Relaxed structures from a DFT study of the aqueous cleavage of the Ge-Te bond of GeH2(OH)-TeGeH3 (a cluster model of GeTe) by water; 3 further explicit waters

They can include metastable forms and fragments. Learned potentials proposed many of the starting structures.

The reactants' complex (2 Ge, 14 H, 5 O and 1 Te atoms, singlet), relaxed in B3LYP-D4 in a continuum of water:
22
pbc="F F F"
O -1.04 -1.613 -0.584
Ge -1.491 -1.736 1.174
Te 0.107 -0.375 2.677
Ge -0.858 1.932 1.961
O 2.525 -0.034 -0.082
O -1.248 0.823 -1.729
O 1.286 1.821 -1.681
O 1.526 -2.341 -1.144
H -1.192 -0.082 -1.321
H -1.383 -3.212 1.593
H -2.913 -1.161 1.208
H -0.862 2.823 3.215
H -2.287 1.711 1.439
H 0.032 2.553 0.873
H 2.097 0.664 -0.641
H 1.996 -0.043 0.739
H -1.575 0.675 -2.629
H 0.351 1.49 -1.72
H 1.23 2.663 -1.205
H -0.12 -1.941 -0.766
H 1.851 -3.081 -0.61
H 1.969 -1.536 -0.767

The products' complex (2 Ge, 14 H, 5 O and 1 Te atoms, singlet), relaxed in B3LYP-D4 in a continuum of water:
22
pbc="F F F"
O -0.398 2.307 -0.217
Ge -1.098 1.588 -1.733
Te -2.31 -2.213 0.418
Ge -1.576 -0.422 2.088
O 1.78 -0.705 -0.935
O -0.555 -0.146 -1.82
O 2.075 1.409 0.467
O 1.236 -2.732 0.552
H -0.964 2.136 0.556
H -2.623 1.62 -1.645
H -0.374 2.291 -2.874
H -2.05 -0.736 3.528
H -2.151 0.975 1.727
H -0.037 -0.271 2.13
H 1.623 -1.518 -0.331
H 1.991 0.113 -0.344
H -1.125 -0.743 -1.265
H 0.864 -0.489 -1.352
H 1.202 1.825 0.242
H 2.751 2.017 0.128
H 0.248 -2.732 0.541
H 1.49 -3.573 0.138

A reactant or product on its own (2 Ge, 6 H, 1 O and 1 Te atoms, singlet), relaxed in B3LYP-D4 in a continuum of water:
10
pbc="F F F"
O -0.177 -1.857 -1.475
Ge 0.936 -0.418 -1.333
Te 1.473 0.083 1.137
Ge -0.88 1.077 1.62
H 0.217 -2.649 -1.076
H 0.113 0.7 -1.985
H 2.254 -0.745 -2.057
H -1.179 2.175 0.584
H -1.946 -0.029 1.546
H -0.809 1.664 3.039

A reactant or product on its own (1 Ge, 4 H and 1 Te atoms, singlet), relaxed in B3LYP-D4 in a continuum of water:
6
pbc="F F F"
Ge 0.648 0.136 0.176
Te -1.943 0.265 0.299
H 1.141 0.701 -1.167
H 1.156 0.997 1.344
H 1.107 -1.324 0.34
H -2.11 -0.774 -0.993
